Relaxed structures: Pnnm OsSb2(110) on P-3m1 SnS2(0001)

2 cells of OsSb2(110) on 5 of SnS2(0001), with [001] along [1-100]; the film is strained by +2.2% and −1.6% in the plane and −0.1% along its normal. The learned potential PET-MAD placed the film on the substrate, for up to three pairs of terminations. DFT then relaxed up to 6 Å on each side of the interface, with the rest of the substrate held and the rest of the film rigid, and the same atoms of each slab alone.

The interface (20 Os, 40 S, 40 Sb and 20 Sn atoms), relaxed in r2SCAN+rVV10:
120
Lattice="0 6.3461 0 -9.1599 -3.1731 0 0 0 60.48" pbc="T T F"
S -7.326 -2.113 7.892
S -9.158 1.06 7.892
S -5.494 1.06 7.892
S -1.83 1.06 7.892
S -3.662 4.234 7.892
Sn -9.158 -3.17 9.356
Sn -7.326 0.003 9.356
Sn -3.662 0.003 9.356
Sn -5.494 3.176 9.356
Sn -1.83 3.176 9.356
S -5.496 -1.055 10.819
S -7.328 2.118 10.819
S -3.664 2.118 10.819
S 0 2.118 10.819
S -1.832 5.291 10.819
S -7.328 -2.115 13.816
S -5.496 1.058 13.816
S -1.832 1.058 13.816
S -3.664 4.231 13.816
S 0 4.231 13.816
Sn -7.328 0 15.28
Sn -3.664 0 15.28
Sn 0 0 15.28
Sn -5.496 3.173 15.28
Sn -1.832 3.173 15.28
S -5.496 -1.058 16.744
S -7.328 2.115 16.744
S -3.664 2.115 16.744
S 0 2.115 16.744
S -1.832 5.288 16.744
S -7.328 -2.115 19.744
S -5.496 1.058 19.744
S -1.832 1.058 19.744
S -3.664 4.231 19.744
S 0 4.231 19.744
Sn -7.328 0 21.208
Sn -3.664 0 21.208
Sn 0 0 21.208
Sn -5.496 3.173 21.208
Sn -1.832 3.173 21.208
S -5.496 -1.058 22.672
S -7.328 2.115 22.672
S -3.664 2.115 22.672
S 0 2.115 22.672
S -1.832 5.288 22.672
S -7.289 -2.074 25.665
S -9.13 1.04 25.669
S -5.464 1.091 25.657
S -1.81 1.085 25.683
S -3.618 4.275 25.667
Sn -3.658 0.035 27.131
Sn -9.086 3.181 27.096
Sn -5.471 3.222 27.124
Sn -1.81 3.184 27.112
Sn -7.253 0.053 27.151
S -5.435 -1.029 28.64
S -7.295 2.156 28.641
S -3.687 2.179 28.608
S -1.743 5.308 28.591
S -9.105 -1.034 28.66
Sb -1.529 1.41 30.927
Sb -2.428 4.577 31.374
Sb -7.442 -0.153 32.1
Sb -7.441 3.007 32.173
Os -0.866 -0.182 32.898
Os -0.872 2.988 32.899
Os -5.462 -1.757 33.037
Os -5.555 1.413 33.075
Sb -3.495 2.952 33.749
Sb -3.493 -0.127 33.755
Sb -0.316 1.413 34.965
Sb -0.316 4.583 34.983
Sb -6.566 -1.753 35.351
Sb -6.606 1.418 35.375
Sb -3.402 -0.182 36.622
Sb -3.402 2.991 36.622
Os -5.969 -0.167 37.406
Os -1.389 1.417 37.403
Os -5.969 3.006 37.406
Os -1.389 4.59 37.403
Sb -8.54 -0.151 38.187
Sb -8.54 3.022 38.187
Sb -5.394 -1.757 39.458
Sb -5.394 1.416 39.458
Sb -2.506 1.425 39.797
Sb -2.506 4.598 39.797
Sb -8.525 -0.182 41.067
Sb -8.525 2.991 41.067
Os -6.513 -1.756 41.847
Os -6.513 1.417 41.847
Os -1.932 -0.167 41.851
Os -1.932 3.006 41.851
Sb -4.503 -0.151 42.631
Sb -4.503 3.022 42.631
Sb -1.357 1.416 43.902
Sb -1.357 4.589 43.902
Sb -7.629 -1.748 44.242
Sb -7.629 1.425 44.242
Sb -4.489 -0.182 45.511
Sb -4.489 2.991 45.511
Os -7.055 -0.167 46.295
Os -2.476 1.417 46.292
Os -7.055 3.006 46.295
Os -2.476 4.59 46.292
Sb -0.467 -0.151 47.075
Sb -0.467 3.022 47.075
Sb -6.426 -1.753 48.331
Sb -6.426 1.42 48.331
Sb -3.54 1.423 48.733
Sb -3.54 4.596 48.733
Sb -0.357 3.008 49.97
Sb -0.357 6.181 49.97
Os -7.489 -1.751 50.662
Os -7.489 1.422 50.662
Os -2.993 -0.163 50.814
Os -2.993 3.01 50.814
Sb -5.555 -0.161 51.476
Sb -5.555 3.012 51.476
Sb -1.733 1.423 52.569
Sb -1.733 4.597 52.569

The strained slab of Pnnm OsSb2(110) alone (20 Os and 40 Sb atoms), relaxed in r2SCAN+rVV10:
60
Lattice="0 6.3461 0 -9.1599 -3.1731 0 0 0 35.84" pbc="T T F"
Sb -0.659 4.635 6.984
Sb -2.177 1.426 7.438
Sb -7.401 -0.148 8.328
Sb -7.42 3 8.368
Os -0.839 -0.12 9.125
Os -0.832 3.027 9.104
Os -5.508 -1.737 9.255
Os -5.45 1.449 9.26
Sb -3.445 -0.166 9.888
Sb -3.439 3.063 9.883
Sb -0.249 1.453 11.17
Sb -0.295 4.617 11.162
Sb -6.537 -1.729 11.562
Sb -6.54 1.442 11.559
Sb -3.346 -0.156 12.808
Sb -3.346 3.017 12.808
Os -5.912 -0.141 13.593
Os -1.333 1.444 13.589
Os -5.912 3.032 13.593
Os -1.333 4.617 13.589
Sb -8.483 -0.125 14.373
Sb -8.483 3.048 14.373
Sb -5.338 -1.731 15.644
Sb -5.338 1.443 15.644
Sb -2.449 1.451 15.983
Sb -2.449 4.624 15.983
Sb -8.469 -0.156 17.253
Sb -8.469 3.017 17.253
Os -6.456 -1.73 18.034
Os -1.876 -0.141 18.037
Os -6.456 1.443 18.034
Os -1.876 3.032 18.037
Sb -4.447 -0.125 18.817
Sb -4.447 3.048 18.817
Sb -1.301 1.443 20.088
Sb -1.301 4.616 20.088
Sb -7.573 -1.722 20.428
Sb -7.573 1.451 20.428
Sb -4.432 -0.156 21.697
Sb -4.432 3.017 21.697
Os -6.999 -0.141 22.481
Os -2.42 1.444 22.478
Os -6.999 3.032 22.481
Os -2.42 4.617 22.478
Sb -0.41 -0.125 23.261
Sb -0.41 3.048 23.261
Sb -6.369 -1.727 24.517
Sb -6.369 1.446 24.517
Sb -3.484 1.449 24.919
Sb -3.484 4.622 24.919
Sb -0.3 3.034 26.156
Sb -0.3 6.207 26.156
Os -7.433 -1.725 26.848
Os -7.433 1.448 26.848
Os -2.936 -0.137 27.001
Os -2.936 3.036 27.001
Sb -5.499 -0.135 27.662
Sb -5.499 3.038 27.662
Sb -1.676 1.45 28.755
Sb -1.676 4.623 28.755
